Relaxed point defects in Hf3Sc2N6 (C2/m)

Each is one defect in a periodic cell, named by the atoms that it adds and removes. Nearby atoms may have rearranged, and its site needn't be the most stable one. Unless it was free, the lattice is the bulk crystal's, which may come from another functional.

One N vacancy (Hf24N47Sc16), relaxed in r2SCAN:
87
Lattice="-3.8551 0 10.3772 11.2375 0 -0.1167 -3.6912 9.4509 -5.1303" pbc="T T T"
N 0.155 7.766 -3.858
N 5.772 7.77 -3.924
N -2.939 9.448 -3.779
N 2.678 9.45 -3.834
Sc 0.952 6.232 -2.588
Sc 6.568 6.234 -2.64
Sc -1.85 7.935 -2.558
Sc 3.764 7.949 -2.607
Hf 0.96 9.441 -2.601
N 4.584 3.028 -1.353
N 2.068 4.712 -1.371
N 7.686 4.725 -1.438
N 4.585 6.407 -1.361
N 4.871 9.446 -1.411
N -1.018 3.033 -1.297
N -1.026 6.402 -1.299
N -3.841 7.769 -1.268
N 1.774 7.763 -1.329
Hf -0.047 1.549 -0.058
Hf 5.646 1.605 -0.051
Hf 2.898 3.095 -0.088
Hf 8.441 3.102 -0.081
Hf 5.617 7.826 -0.072
Hf 2.809 6.336 -0.027
Hf -2.805 6.354 0.023
Hf 0.006 7.823 0.001
N 9.498 1.704 1.221
N 6.655 3.037 1.24
N 6.644 6.398 1.246
N 3.842 1.672 1.272
N 3.523 4.705 1.317
N 1.039 6.407 1.326
N -1.773 7.77 1.327
N 3.845 7.771 1.276
N -2.066 4.725 1.392
Sc 7.437 1.506 2.528
Sc 4.638 3.205 2.533
Hf 7.439 4.742 2.484
Sc 4.697 6.243 2.511
Hf -0.956 0.028 2.6
Sc 1.869 1.48 2.567
Sc -0.946 6.232 2.584
Sc -3.754 7.943 2.614
Sc 1.847 7.965 2.563
Sc -1.088 3.238 2.701
Hf 1.91 4.835 2.669
Hf -6.568 9.43 2.652
N 5.754 4.723 3.744
N 2.932 0.012 3.766
N -0.144 1.687 3.842
N 5.473 1.681 3.799
N 2.649 3.043 3.802
N 0.139 4.72 3.793
N 2.664 6.398 3.833
N -2.668 9.441 3.831
N -2.954 3.043 3.889
N -2.963 6.408 3.886
N -5.772 7.763 3.911
N -0.148 7.776 3.862
Hf 3.693 1.628 5.129
Hf 0.882 3.095 5.145
Hf 6.501 3.109 5.1
Hf -1.94 1.613 5.219
Hf -4.725 6.347 5.214
Hf 0.864 6.383 5.189
Hf -1.936 7.824 5.179
Hf 3.712 7.808 5.154
N 7.537 1.68 6.4
N 4.722 3.047 6.429
N 4.726 6.406 6.434
N -1.173 0 6.541
N 4.447 0.001 6.476
N 1.92 1.682 6.458
N -0.89 3.04 6.484
N 1.625 4.727 6.518
N -0.896 6.399 6.491
N -3.994 4.725 6.572
Hf 2.732 0.002 7.723
Sc -0.068 1.499 7.738
Sc 5.531 1.519 7.674
Sc 2.726 3.218 7.727
Hf -0.103 4.736 7.715
Hf 5.53 4.731 7.69
Sc -2.905 3.208 7.809
N 6.643 0.007 8.923
N 3.551 1.68 8.987
N -2.084 1.684 9.065
